Relaxed point defects in BaLiAlAs2 (Fddd)

Each is one defect in a periodic cell, named by the atoms that it adds and removes. Nearby atoms may have rearranged, and its site needn't be the most stable one. Unless it was free, the lattice is the bulk crystal's, which may come from another functional.

One As vacancy (Al16As31Ba16Li16, charge +3), loosely relaxed in r2SCAN:
79
Lattice="-8.3852 8.3896 0 -12.5778 -4.1948 0 4.1926 0 13.414" pbc="T T T"
Al -15.71 1.043 0.043
Li -3.206 1.026 0.033
Al -7.363 1.103 0.049
Li -17.762 3.128 0.013
Al -13.624 3.135 0.039
Li -9.42 3.195 0.046
Al -5.228 3.162 0.005
Li -15.697 5.189 0.019
Al -11.544 5.226 0.017
Al -9.488 7.358 0.035
As -3.11 -1.132 1.469
As -7.569 -0.988 1.478
As -15.654 3.074 1.474
As -7.252 3.113 1.469
As -11.595 3.185 1.484
As -3.19 3.202 1.477
As -7.403 7.56 1.465
Ba -5.25 1.086 3.398
Ba -9.434 5.242 3.384
Ba -5.234 5.215 3.38
Ba -13.583 5.253 3.388
Ba -9.323 -3.228 3.481
Ba -1.205 0.95 3.5
Ba -9.386 1.146 3.487
Ba -13.729 1.181 3.498
As -11.607 -1.122 5.081
As -7.258 7.388 5.233
As -3.224 -1.122 5.294
As -7.243 -0.977 5.265
As -15.799 3.079 5.306
As -7.398 3.084 5.294
As -11.449 3.234 5.273
As -3.104 3.22 5.264
Al -11.525 -3.142 6.635
Al -13.624 -1.046 6.641
Li -7.331 -3.141 6.737
Li -9.449 -1.041 6.653
Al -5.238 -1.045 6.734
Li -11.521 1.04 6.658
Al -7.326 1.05 6.725
Li -3.16 1.065 6.723
Li -5.245 3.149 6.737
Li -13.61 3.156 6.732
Al -9.43 3.158 6.727
Al -11.524 5.242 6.728
Li -7.335 5.241 6.719
Al -3.161 5.23 6.728
Li -9.418 7.33 6.704
Al -5.261 7.329 6.726
As -9.54 -3.201 8.13
As -13.675 0.951 8.114
As -9.376 1.108 8.135
As -0.947 1.143 8.096
As -5.31 0.984 8.181
As -9.498 5.181 8.169
As -13.543 5.31 8.186
As -5.175 5.317 8.178
Ba -3.09 -1.01 9.913
Ba -15.714 3.107 9.922
Ba -11.568 -1.046 10.011
Ba -7.385 -1.008 9.97
Ba -11.448 3.076 10.028
Ba -7.333 3.181 10.025
Ba -3.126 3.181 10.041
Ba -7.363 7.302 10.029
As -13.697 5.316 11.861
As -9.359 -3.19 11.954
As -13.525 0.993 11.975
As -5.21 0.984 11.98
As -9.451 1.065 12.043
As -1.175 1.118 11.996
As -9.372 5.145 11.986
As -5.312 5.356 12.003
Al -5.002 -1.079 13.146
Al -7.313 -3.376 13.16
Li -9.592 -1.084 13.336
Li -7.311 1.197 13.348
Li -1.087 -1.071 13.408
Li -3.126 5.279 13.399

One As vacancy (Al16As31Ba16Li16, charge +1), loosely relaxed in r2SCAN:
79
Lattice="-8.3852 8.3896 0 -12.5778 -4.1948 0 4.1926 0 13.414" pbc="T T T"
Li -5.271 -1.075 0.022
Al -15.706 1.034 0.029
Al -7.38 1.021 0.016
Li -3.148 1.039 0.005
Al -13.613 3.128 0.022
Li -9.428 3.144 0.011
Al -5.228 3.125 0.004
Al -11.513 5.224 0.015
Li -7.316 5.276 0.021
Al -9.42 7.389 0.009
As -3.072 -1.134 1.447
As -15.652 3.073 1.445
As -7.254 3.071 1.446
As -7.546 -1.008 1.454
As -11.596 3.174 1.478
As -3.186 3.205 1.473
As -7.402 7.562 1.457
Ba -9.415 -3.181 3.334
Ba -1.164 0.959 3.44
Ba -9.382 1.101 3.423
Ba -5.251 1.059 3.364
Ba -9.438 5.249 3.359
Ba -5.244 5.24 3.351
Ba -13.614 5.279 3.35
Ba -13.718 1.166 3.476
As -11.618 -1.119 5.091
As -7.253 -0.962 5.245
As -3.215 -1.111 5.265
As -15.816 3.085 5.27
As -7.405 3.092 5.285
As -11.446 3.24 5.259
As -3.1 3.23 5.266
As -7.262 7.396 5.253
Al -11.525 -3.135 6.644
Li -9.445 -1.042 6.643
Li -7.343 -3.131 6.701
Al -13.626 -1.041 6.654
Al -5.242 -1.042 6.709
Li -11.522 1.044 6.657
Al -7.328 1.05 6.714
Li -3.155 1.058 6.726
Li -13.626 3.165 6.714
Al -9.436 3.159 6.726
Li -5.245 3.156 6.738
Al -11.53 5.257 6.716
Li -7.336 5.252 6.731
Al -3.162 5.25 6.728
Li -9.427 7.34 6.72
Al -5.255 7.346 6.724
As -9.533 -3.187 8.123
As -13.683 0.965 8.117
As -9.371 1.108 8.128
As -0.948 1.152 8.108
As -13.554 5.323 8.135
As -5.317 0.981 8.165
As -9.511 5.178 8.172
As -5.167 5.333 8.185
Ba -7.347 -1.05 10.02
Ba -11.539 -1.059 10.053
Ba -3.161 -1.076 10.066
Ba -11.508 3.111 10.053
Ba -15.705 3.161 10.064
Ba -7.336 3.151 10.052
Ba -3.136 3.152 10.058
Ba -7.337 7.331 10.055
As -13.628 5.244 11.825
As -9.325 -3.172 11.973
As -5.198 0.934 11.975
As -13.531 0.957 11.986
As -9.468 1.077 12.012
As -1.145 1.091 11.992
As -9.338 5.143 11.988
As -5.292 5.34 12.001
Al -7.233 -3.053 13.345
Al -5.317 -1.156 13.339
Li -9.466 -1.075 13.39
Li -7.308 1.074 13.38
Li -13.614 3.153 13.397
Li -11.532 5.222 13.389

One As vacancy (Al16As31Ba16Li16, charge +2, atomic moments summing to 0.3 μB), relaxed in r2SCAN:
79
Lattice="-8.3852 8.3896 0 -12.5778 -4.1948 0 4.1926 0 13.414" pbc="T T T"
Li -5.274 -1.076 0.013
Al -15.709 1.037 0.036
Li -3.17 1.035 0.013
Al -7.378 1.051 0.032
Al -13.618 3.132 0.03
Al -5.229 3.138 0.006
Li -9.425 3.163 0.026
Al -11.524 5.226 0.017
Li -7.315 5.274 0.009
Al -9.441 7.381 0.018
As -3.083 -1.131 1.454
As -7.573 -1.008 1.457
As -15.655 3.074 1.456
As -7.254 3.084 1.456
As -11.596 3.178 1.48
As -3.185 3.201 1.475
As -7.393 7.574 1.452
Ba -9.366 -3.214 3.422
Ba -5.256 1.08 3.383
Ba -9.439 5.241 3.372
Ba -5.24 5.222 3.359
Ba -13.594 5.262 3.366
Ba -1.18 0.954 3.479
Ba -9.375 1.129 3.463
Ba -13.728 1.18 3.491
As -11.613 -1.119 5.086
As -7.262 7.393 5.245
As -3.223 -1.116 5.28
As -7.245 -0.97 5.256
As -15.81 3.084 5.288
As -7.402 3.089 5.29
As -11.449 3.239 5.267
As -3.103 3.228 5.266
Al -11.527 -3.137 6.641
Al -13.625 -1.043 6.648
Li -9.447 -1.04 6.647
Li -7.339 -3.136 6.722
Al -5.239 -1.042 6.725
Li -11.522 1.043 6.656
Al -7.327 1.051 6.719
Li -3.156 1.062 6.725
Li -13.621 3.162 6.724
Al -9.433 3.16 6.726
Li -5.245 3.156 6.738
Li -7.336 5.248 6.726
Al -3.163 5.243 6.731
Al -11.527 5.25 6.723
Li -9.425 7.337 6.714
Al -5.26 7.34 6.729
As -9.537 -3.192 8.129
As -13.68 0.959 8.115
As -9.374 1.11 8.13
As -0.95 1.148 8.105
As -5.312 0.984 8.172
As -9.505 5.181 8.172
As -13.549 5.316 8.161
As -5.171 5.328 8.182
Ba -11.552 -1.057 10.029
Ba -7.371 -1.026 9.981
Ba -3.129 -1.039 9.997
Ba -15.723 3.13 10.003
Ba -11.47 3.087 10.036
Ba -7.335 3.163 10.037
Ba -3.126 3.167 10.046
Ba -7.347 7.319 10.038
As -13.652 5.269 11.822
As -9.33 -3.173 11.967
As -5.21 0.946 11.982
As -13.528 0.969 11.98
As -9.461 1.074 12.026
As -1.163 1.099 11.996
As -9.35 5.146 11.986
As -5.298 5.349 12.005
Al -5.196 -1.138 13.248
Al -7.255 -3.178 13.259
Li -9.517 -1.075 13.368
Li -7.313 1.125 13.368
Li -13.594 3.14 13.402
Li -11.521 5.206 13.4

One Ba vacancy (Al16As32Ba15Li16, charge -2), relaxed in r2SCAN:
79
Lattice="-8.3852 8.3896 0 -12.5778 -4.1948 0 4.1926 0 13.414" pbc="T T T"
Al -11.522 -3.147 0.014
Al -9.427 -1.051 0.027
Li -3.129 1.061 0.006
Li -9.442 3.135 0.019
Al -5.232 3.17 0.002
Al -11.551 5.243 0.01
Li -15.738 5.251 0.002
As -11.481 -1.098 1.401
As -3.076 -1.118 1.436
As -7.372 -0.944 1.396
As -15.624 3.061 1.385
As -7.251 3.092 1.443
As -3.214 3.248 1.449
As -7.443 7.367 1.358
As -11.633 3.223 1.453
Ba -0.682 1.017 3.347
Ba -13.637 1.052 3.349
Ba -9.532 5.169 3.336
Ba -13.948 5.261 3.333
Ba -5.262 5.588 3.273
Ba -9.41 0.707 3.411
Ba -5.162 1.143 3.361
As -3.227 -1.153 5.236
As -7.429 3.063 5.243
As -11.623 -1.088 5.337
As -7.216 -0.948 5.304
As -15.761 3.05 5.29
As -11.476 3.179 5.28
As -3.052 3.216 5.26
As -7.288 7.379 5.295
Al -11.518 -3.158 6.685
Li -7.349 -3.146 6.686
Li -9.416 -1.075 6.704
Al -5.212 -1.035 6.722
Al -15.711 1.043 6.707
Li -3.122 1.041 6.681
Al -7.31 1.067 6.715
Al -17.814 3.147 6.666
Li -13.63 3.129 6.739
Al -9.441 3.123 6.697
Al -1.058 3.15 6.737
Li -5.233 3.164 6.679
Al -11.547 5.224 6.69
Li -7.354 5.228 6.708
Li -9.446 7.315 6.708
Li -11.544 1.043 6.761
As -5.167 5.315 8.147
As -9.505 -3.236 8.152
As -13.72 0.971 8.215
As -5.285 0.997 8.169
As -9.339 1.113 8.159
As -0.976 1.101 8.156
As -9.531 5.149 8.157
As -13.551 5.322 8.169
Ba -11.536 -1.069 10.04
Ba -7.342 3.152 10.047
Ba -7.336 7.335 10.029
Ba -7.332 -1.048 10.071
Ba -3.146 -1.04 10.081
Ba -11.534 3.142 10.063
Ba -3.154 3.13 10.066
Ba -15.752 3.156 10.061
As -9.359 -3.219 11.947
As -13.535 0.981 11.948
As -9.494 1.114 11.912
As -1.096 1.153 11.947
As -9.359 5.171 11.941
As -5.352 5.29 11.934
As -5.156 0.979 11.968
As -13.704 5.332 11.955
Li -9.432 -1.041 13.389
Li -1.034 -1.027 13.387
Al -11.505 1.044 13.389
Li -7.341 1.05 13.397
Al -3.119 1.072 13.409
Al -9.424 3.132 13.379
Li -13.623 3.17 13.403
Li -3.161 5.227 13.363
Al -5.265 7.323 13.376

One Al vacancy (Al15As32Ba16Li16, charge -2, atomic moments summing to 0.5 μB), loosely relaxed in r2SCAN:
79
Lattice="-8.3852 8.3896 0 -12.5778 -4.1948 0 4.1926 0 13.414" pbc="T T T"
Li -5.239 -1.052 0.019
Al -7.391 0.985 0.008
Al -11.471 5.301 0.005
Li -11.513 1.063 0.079
Li -7.343 5.228 0.074
As -3.042 -1.067 1.433
As -7.439 -1.037 1.434
As -15.642 3.091 1.404
As -3.224 3.203 1.41
As -11.453 -1.007 1.548
As -7.269 3.008 1.456
As -11.592 3.285 1.46
As -7.409 7.303 1.543
Ba -9.521 -3.16 3.191
Ba -0.945 1.059 3.183
Ba -13.583 1.028 3.287
Ba -9.395 1.025 3.316
Ba -5.193 1.042 3.336
Ba -13.656 5.254 3.338
Ba -9.452 5.272 3.32
Ba -5.281 5.267 3.298
As -15.806 3.077 5.233
As -3.052 3.223 5.246
As -11.595 -1.124 5.276
As -3.223 -1.129 5.258
As -7.248 -0.96 5.252
As -7.41 3.083 5.278
As -11.462 3.205 5.266
As -7.264 7.418 5.275
Al -11.527 -3.145 6.709
Li -7.345 -3.142 6.687
Al -13.618 -1.049 6.71
Li -9.418 -1.04 6.704
Al -5.238 -1.041 6.714
Li -1.053 -1.046 6.71
Li -11.529 1.044 6.725
Al -15.719 1.056 6.692
Al -7.327 1.056 6.717
Li -3.129 1.051 6.698
Al -17.814 3.15 6.702
Li -13.641 3.133 6.7
Al -9.44 3.138 6.716
Li -5.229 3.155 6.701
Al -11.54 5.234 6.704
Li -7.339 5.247 6.72
As -9.493 -3.211 8.149
As -13.572 5.308 8.135
As -13.712 0.979 8.157
As -5.305 0.982 8.159
As -9.346 1.119 8.166
As -0.967 1.128 8.169
As -9.526 5.162 8.161
As -5.154 5.324 8.153
Ba -11.505 -1.088 10.116
Ba -3.147 -1.034 10.082
Ba -7.331 3.132 10.086
Ba -11.55 3.169 10.111
Ba -3.154 3.16 10.082
Ba -7.328 7.322 10.083
Ba -7.334 -1.105 10.203
Ba -15.728 3.201 10.202
As -13.59 5.313 11.846
As -9.458 -3.215 11.852
As -13.558 0.956 11.988
As -5.212 0.957 11.983
As -9.489 1.135 11.994
As -1.181 1.101 11.966
As -9.29 5.188 11.956
As -5.262 5.33 11.985
Li 1.041 1.035 13.321
Li -11.511 5.256 13.317
Al -5.369 -1.175 13.409
Li -9.329 -1.137 13.408
Al -11.526 1.047 13.412
Li -5.238 3.146 13.411
Al -1.076 3.115 13.409
Li -13.726 3.232 13.407
Al -9.4 3.178 13.409
Al -5.112 7.46 13.404

One interstitial As atom (Al16As33Ba16Li16, charge +1), loosely relaxed in r2SCAN:
81
Lattice="-8.3852 8.3896 0 -12.5778 -4.1948 0 4.1926 0 13.414" pbc="T T T"
Al -11.532 -3.164 -0.001
Li -9.412 3.134 0.031
Li -7.329 5.209 0.008
As -7.327 -1.204 1.214
As -11.465 -1.12 1.442
As -3.037 -1.102 1.44
As -15.658 3.091 1.422
As -11.646 3.269 1.414
As -3.151 3.284 1.375
As -7.398 7.399 1.447
As -7.209 3.004 1.481
As -7.359 -0.067 3.344
Ba -4.714 1.314 3.341
Ba -13.572 5.322 3.338
Ba -5.297 5.31 3.307
Ba -9.408 -3.06 3.378
Ba -13.834 1.077 3.356
Ba -0.868 1.062 3.353
Ba -10.008 1.299 3.39
Ba -9.451 5.287 3.384
As -7.475 3.01 5.215
As -7.268 7.426 5.246
As -11.622 -1.093 5.29
As -3.193 -1.094 5.268
As -15.82 3.065 5.262
As -11.537 3.293 5.337
As -3.045 3.254 5.317
As -7.322 -1.201 5.482
Al -5.162 -1.043 6.734
Li -1.04 -1.031 6.72
Al -15.73 1.073 6.74
Al -7.382 1.065 6.718
Li -3.128 1.074 6.737
Al 1.033 1.051 6.718
Li -5.271 3.146 6.681
Li -13.659 3.169 6.749
Al -9.45 3.157 6.714
Li -7.351 5.221 6.685
Al -5.267 7.329 6.709
Al -13.618 -1.027 6.757
Li -9.53 -1.044 6.773
Li -11.571 1.08 6.752
Li -15.73 5.078 6.814
Al -11.535 5.288 6.755
As -5.351 0.979 8.137
As -5.192 5.309 8.148
As -9.535 -3.236 8.174
As -13.718 0.997 8.197
As -9.381 1.126 8.165
As -0.972 1.131 8.174
As -9.504 5.189 8.151
As -13.559 5.351 8.205
Ba -7.331 -1.06 10.049
Ba -11.526 3.139 10.013
Ba -7.352 3.147 10.049
Ba -11.549 -1.055 10.088
Ba -3.144 -1.043 10.068
Ba -15.752 3.113 10.103
Ba -3.135 3.145 10.063
Ba -7.317 7.326 10.05
As -9.491 1.154 11.926
As -9.338 5.181 11.918
As -13.722 5.304 11.941
As -9.341 -3.227 11.957
As -13.549 0.979 11.959
As -5.136 0.957 11.984
As -1.095 1.123 11.952
As -5.299 5.299 11.976
Li -11.542 5.085 13.287
Al -5.312 -1.071 13.38
Li -9.399 -1.023 13.362
Li -0.936 -1.038 13.351
Al -11.513 1.091 13.365
Li -7.349 1.074 13.389
Al -3.099 1.056 13.398
Li 1.093 1.066 13.388
Li -13.642 3.141 13.408
Al -9.445 3.169 13.375
Al -1.034 3.154 13.4
Al -7.332 5.267 13.39
Al -5.221 7.334 13.403

One interstitial As atom (Al16As33Ba16Li16, charge +3), loosely relaxed in r2SCAN:
81
Lattice="-8.3852 8.3896 0 -12.5778 -4.1948 0 4.1926 0 13.414" pbc="T T T"
Al -7.412 1.039 0.022
Li -11.499 1.142 0.028
Li -17.836 3.112 0.025
Al -13.642 3.192 0.028
Li -9.42 3.179 0.007
Li -15.775 5.208 0.036
Li -7.311 5.223 0.008
Al -11.45 -3.144 0.096
As -1.717 1.294 1.11
As -3.313 3.164 1.295
As -3.105 -0.967 1.376
As -7.234 3.074 1.444
As -11.47 -1.102 1.479
As -7.45 -0.987 1.464
As -15.662 2.977 1.473
As -11.609 3.381 1.454
As -7.456 7.41 1.5
Ba -9.436 -3.125 3.408
Ba -13.561 1.017 3.406
Ba -9.39 1.038 3.407
Ba -5.245 1.016 3.392
Ba -9.462 5.222 3.391
Ba -13.692 5.187 3.472
Ba -5.26 5.247 3.469
Ba -0.887 0.856 4.021
As -3.016 3.212 5.242
As -3.215 -1.175 5.273
As -7.251 -1.004 5.291
As -15.775 3.077 5.293
As -7.382 3.064 5.25
As -11.43 3.186 5.26
As -11.486 -1.125 5.392
As -7.147 7.381 5.399
Al -5.229 -1.078 6.728
Al -13.578 -1.033 6.739
Al -15.687 1.033 6.704
Al -7.314 1.043 6.706
Li -3.156 1.024 6.72
Li -11.479 1.061 6.743
Li -13.599 3.13 6.704
Al -9.403 3.126 6.702
Li -5.21 3.125 6.687
Al -11.514 5.203 6.722
Li -7.295 5.189 6.745
Al -11.422 -3.15 6.841
Li -9.353 -1.058 6.809
Al -17.728 3.125 6.817
Li -15.699 5.232 6.764
Li -9.413 7.264 6.772
As -5.291 0.967 8.141
As -0.961 1.099 8.112
As -13.677 0.984 8.154
As -9.318 1.127 8.174
As -9.49 5.136 8.157
As -13.534 5.286 8.165
As -5.118 5.268 8.172
As -9.43 -3.245 8.341
Ba -3.209 3.114 9.942
Ba -7.418 7.232 9.931
Ba -3.201 -1.076 10.04
Ba -11.57 -0.975 9.951
Ba -7.284 -0.997 10.014
Ba -15.616 3.074 9.998
Ba -7.335 3.119 10.019
Ba -11.506 3.163 9.99
As -1.329 1.101 11.796
As -13.566 0.981 11.922
As -9.483 1.213 11.922
As -5.298 5.318 11.894
As -5.218 0.998 11.974
As -9.401 5.186 11.954
As -13.743 5.3 11.981
As -9.461 -3.169 12.101
Li 0.659 0.918 13.005
Al -1.187 3.111 13.237
Li -9.288 -0.785 13.304
Al -11.521 1.106 13.28
Al -7.352 5.255 13.275
Li -1.179 -1.065 13.361
Al -5.261 -1.026 13.396
Al -5.162 7.189 13.384

One interstitial As atom (Al16As33Ba16Li16, charge -1), loosely relaxed in r2SCAN:
81
Lattice="-8.3852 8.3896 0 -12.5778 -4.1948 0 4.1926 0 13.414" pbc="T T T"
Li -13.59 -1.037 0.003
Al -9.379 -1.032 0.005
Al -15.71 1.043 0.001
Li -11.498 1.065 0.001
Al -13.625 3.137 0.011
Li -15.695 5.244 0.038
As -3.092 -1.072 0.83
As -11.415 -1.095 1.435
As -7.255 3.108 1.406
As -11.585 3.24 1.432
As -3.216 3.215 1.422
As -7.402 7.416 1.402
As -7.379 -0.945 1.472
As -15.645 3.058 1.461
Ba -0.925 1.2 3.296
Ba -9.338 5.186 3.274
Ba -5.218 5.272 3.342
Ba -9.425 -3.132 3.361
As -3.12 -0.999 3.369
Ba -13.634 1.091 3.38
Ba -9.429 1.057 3.355
Ba -5.352 1.193 3.417
Ba -13.696 5.201 3.408
As -7.284 7.436 5.242
As -11.588 -1.069 5.275
As -7.282 -0.968 5.311
As -15.818 3.09 5.262
As -7.452 3.085 5.284
As -3.08 3.233 5.28
As -11.477 3.266 5.282
As -3.216 -1.043 5.9
Li -7.381 -3.158 6.737
Al -11.534 -3.121 6.695
Al -13.62 -1.021 6.711
Li -9.447 -1.036 6.739
Li -11.548 1.088 6.71
Al -7.386 1.068 6.737
Li -13.669 3.158 6.714
Al -9.462 3.16 6.731
Li -5.283 3.17 6.717
Li -7.369 5.259 6.702
Al -3.174 5.26 6.704
Al -5.279 7.352 6.7
Al -5.379 -1.057 6.894
Li -3.18 1.191 6.881
Al -11.577 5.172 6.877
Li -9.334 7.344 6.859
As -13.723 1.001 8.142
As -5.2 5.335 8.126
As -9.541 -3.22 8.158
As -9.409 1.127 8.168
As -0.924 1.191 8.201
As -9.485 5.121 8.236
As -5.425 1.045 8.253
As -13.66 5.249 8.272
Ba -3.166 -1.026 9.938
Ba -11.52 -0.995 10.018
Ba -15.728 3.132 10.011
Ba -7.375 3.155 10.044
Ba -7.311 -1.023 10.142
Ba -11.527 3.152 10.116
Ba -3.159 3.173 10.051
Ba -7.325 7.368 10.179
As -5.234 5.249 11.847
As -9.243 -3.163 11.88
As -13.522 0.992 11.948
As -1.163 1.173 11.891
As -9.408 5.097 11.916
As -5.136 0.974 11.967
As -9.487 1.109 11.988
As -13.633 5.332 12.003
Li 1.082 1.164 13.236
Al -5.123 7.329 13.236
Li -1.152 -1.057 13.255
Al -7.308 5.15 13.257
Al -7.281 -3.127 13.406
Al -3.124 1.064 13.412
Li -5.209 3.141 13.382
Li -13.605 3.153 13.411
Al -1.043 3.158 13.379
Li -3.113 5.241 13.363

One interstitial As atom (Al16As33Ba16Li16, charge +2, atomic moments summing to 0.5 μB), loosely relaxed in r2SCAN:
81
Lattice="-8.3852 8.3896 0 -12.5778 -4.1948 0 4.1926 0 13.414" pbc="T T T"
Li -17.884 3.146 0.047
Al -13.645 3.164 0.007
Li -7.36 5.278 0.02
Al -11.494 -3.109 0.147
Al -9.485 7.264 0.104
As -1.827 1.693 1.227
As -3.431 3.414 1.338
As -7.414 -0.989 1.421
As -7.266 3.076 1.42
As -11.613 3.217 1.421
As -11.582 7.167 1.425
As -11.372 -1.032 1.472
As -15.674 3.049 1.455
As -7.478 7.437 1.547
Ba -5.176 1.006 3.319
Ba -9.494 5.167 3.319
Ba -9.41 -3.12 3.391
Ba -13.568 0.984 3.355
Ba -9.366 1.023 3.375
Ba -13.645 5.18 3.381
Ba -5.29 5.271 3.493
Ba -0.885 0.786 4.006
As -7.364 3.061 5.232
As -3.006 3.183 5.232
As -3.197 -1.182 5.285
As -7.229 -1.012 5.261
As -15.762 3.066 5.287
As -11.423 3.173 5.25
As -11.485 -1.153 5.374
As -7.127 7.373 5.428
Al -13.569 -1.055 6.726
Al -5.219 -1.087 6.712
Al -15.672 1.015 6.684
Li -11.471 1.038 6.724
Al -7.299 1.035 6.676
Li -3.143 1.013 6.722
Li -13.59 3.12 6.688
Al -9.387 3.117 6.676
Li -5.196 3.108 6.674
Li -15.681 5.226 6.745
Al -11.503 5.19 6.707
Li -7.281 5.177 6.746
Li -9.343 -1.069 6.787
Al -17.704 3.119 6.827
Li -9.399 7.254 6.783
Al -11.41 -3.156 6.85
As -13.667 0.965 8.139
As -5.289 0.955 8.131
As -0.95 1.089 8.126
As -9.478 5.123 8.146
As -9.303 1.118 8.15
As -13.522 5.281 8.16
As -5.099 5.25 8.174
As -9.416 -3.249 8.347
Ba -3.179 -1.072 10.037
Ba -11.568 -1.003 10.006
Ba -7.293 -1.006 10.012
Ba -15.63 3.07 10.021
Ba -7.33 3.129 10.021
Ba -3.191 3.111 9.965
Ba -11.502 3.153 9.961
Ba -7.405 7.235 9.98
As -1.242 1.117 11.84
As -13.618 1.031 11.899
As -5.168 0.992 11.911
As -9.516 1.205 11.883
As -9.409 5.132 11.907
As -5.319 5.379 11.949
As -13.798 5.301 11.98
As -9.542 -3.067 12.283
Li 0.656 0.717 13.229
Al -11.564 1.194 13.246
Al -1.207 3.159 13.229
Li -1.172 -1.159 13.35
Li -9.199 -0.688 13.345
Al -7.39 5.196 13.336
Al -5.229 -1.017 13.367
Al -3.185 1.038 13.409
Li -7.262 1.127 13.375
Li -5.234 3.168 13.376
Li -11.588 5.203 13.395

One interstitial Li atom (Al16As32Ba16Li17, charge +1), loosely relaxed in r2SCAN:
81
Lattice="-8.3852 8.3896 0 -12.5778 -4.1948 0 4.1926 0 13.414" pbc="T T T"
Al -11.565 -3.148 0.001
Li -13.633 -1.049 0.014
Al -15.727 1.075 0.009
Li -11.533 1.052 0.018
Li -9.437 3.147 0.025
Li -17.856 3.155 0.002
Al -5.247 3.18 0.005
Li -7.34 5.244 0.021
Li -13.859 5.473 1.092
As -7.361 -1.041 1.348
As -3.157 -1.152 1.41
As -11.438 -1.125 1.446
As -15.619 3.166 1.416
As -7.264 3.053 1.461
As -11.682 3.29 1.468
As -3.227 3.251 1.462
As -7.453 7.417 1.457
Ba -9.404 -3.167 3.326
Ba -13.636 1.037 3.332
Ba -5.226 0.968 3.313
Ba -9.473 5.242 3.339
Ba -9.401 1.029 3.351
Ba -1.022 1.056 3.381
Ba -5.261 5.213 3.393
Ba -13.629 5.091 3.952
As -7.399 3.056 5.25
As -11.586 -1.12 5.252
As -3.171 -1.116 5.312
As -7.246 -0.98 5.273
As -15.798 3.035 5.298
As -11.405 3.183 5.316
As -3.052 3.206 5.26
As -7.242 7.41 5.252
Al -11.513 -3.145 6.693
Al -13.605 -1.059 6.705
Li -9.427 -1.053 6.708
Al -5.216 -1.02 6.74
Li -11.506 1.016 6.732
Al -7.321 1.049 6.709
Li -3.118 1.059 6.725
Al -9.385 3.13 6.736
Li -5.232 3.133 6.689
Li -7.324 5.231 6.687
Al -3.138 5.207 6.731
Li -9.391 7.34 6.728
Al -5.248 7.325 6.726
Li -7.371 -3.153 6.752
Li -13.607 3.076 6.774
Al -11.457 5.241 6.761
As -13.536 5.304 8.109
As -9.506 -3.223 8.161
As -13.693 0.95 8.179
As -5.306 0.988 8.17
As -9.333 1.106 8.169
As -0.95 1.118 8.154
As -9.46 5.161 8.185
As -5.168 5.296 8.156
Ba -7.376 -1.049 10.048
Ba -3.162 -1.025 10.032
Ba -11.532 3.106 10.021
Ba -7.319 3.147 10.037
Ba -7.325 7.34 10.026
Ba -11.552 -1.051 10.072
Ba -15.741 3.144 10.068
Ba -3.152 3.158 10.051
As -1.13 1.202 11.914
As -9.359 5.17 11.928
As -13.783 5.317 11.893
As -5.283 5.313 11.948
As -9.392 -3.219 11.975
As -13.551 1.007 11.986
As -5.176 0.987 11.977
As -9.512 1.095 11.951
Li -1.006 -0.89 13.202
Li -11.694 5.196 13.196
Al -9.425 3.094 13.335
Al -7.282 5.231 13.341
Al -5.258 -1.061 13.37
Al -3.137 1.062 13.388
Li 1.038 1.08 13.41
Al -5.27 7.343 13.407

One interstitial Ba atom (Al16As32Ba17Li16, charge +2), loosely relaxed in r2SCAN:
81
Lattice="-8.3852 8.3896 0 -12.5778 -4.1948 0 4.1926 0 13.414" pbc="T T T"
Li -13.629 -1.125 0.028
Al -15.718 0.969 0.043
Li -11.556 0.99 0.006
Al -13.614 3.051 0.003
Li -9.429 3.064 0.009
Al -5.254 3.117 0.01
Li -7.315 5.137 0.025
As -7.562 -1.155 1.217
As -11.29 7.046 1.196
As -11.468 -1.182 1.426
As -15.644 3.032 1.43
As -7.394 7.35 1.43
As -7.26 2.934 1.493
As -11.593 3.143 1.452
As -3.255 3.105 1.526
Ba -5.15 0.367 2.031
Ba -0.98 1.049 3.334
Ba -9.396 1.087 3.335
Ba -9.428 5.254 3.333
Ba -5.213 5.427 3.296
Ba -9.424 -3.067 3.356
Ba -13.608 1.043 3.352
Ba -13.614 5.126 3.393
Ba -5.18 1.791 4.646
As -11.611 -1.011 5.249
As -3.259 -0.948 5.167
As -7.271 -0.786 5.194
As -15.785 3.193 5.248
As -7.269 7.516 5.246
As -11.483 3.338 5.254
As -7.578 3.316 5.475
As -2.916 3.488 5.496
Al -11.518 -3.041 6.689
Li -7.359 -3.011 6.652
Al -5.278 -0.963 6.674
Li -9.469 -0.941 6.674
Li -1.06 -0.923 6.675
Li -11.544 1.177 6.685
Al -17.817 3.288 6.678
Li -13.609 3.277 6.709
Al -11.565 5.399 6.659
Al -7.501 1.161 6.795
Li -2.998 1.166 6.84
Al -15.665 1.296 6.842
Al -9.576 3.308 6.834
Li -7.391 5.456 6.822
Al -13.5 -0.885 6.853
Li -5.259 3.481 7.022
As -9.496 -3.085 8.116
As -5.34 1.105 8.06
As -13.584 5.449 8.1
As -9.46 1.216 8.21
As -0.91 1.217 8.215
As -9.618 5.353 8.199
As -5.156 5.555 8.231
As -13.629 1.154 8.259
Ba -7.368 -1.056 10.016
Ba -3.194 -1.02 10.016
Ba -7.308 3.128 10.027
Ba -15.681 3.204 10.037
Ba -7.291 7.383 10.05
Ba -11.496 -1.005 10.083
Ba -11.536 3.154 10.1
Ba -3.079 3.201 10.057
As -9.305 -3.271 11.91
As -5.262 0.948 11.871
As -9.312 4.978 11.853
As -13.748 5.238 11.87
As -5.211 5.158 11.875
As -13.539 0.907 12.014
As -9.528 1.024 12.002
As -1.138 1.046 12.028
Li -1.064 -1.331 13.063
Al -5.102 7.207 13.25
Al -5.365 -1.127 13.262
Al -3.294 0.991 13.289
Li 1.196 0.984 13.268
Al -7.262 5.038 13.269
Li -11.556 5.1 13.271
Al -7.331 -3.215 13.409
Li -13.629 3.102 13.401
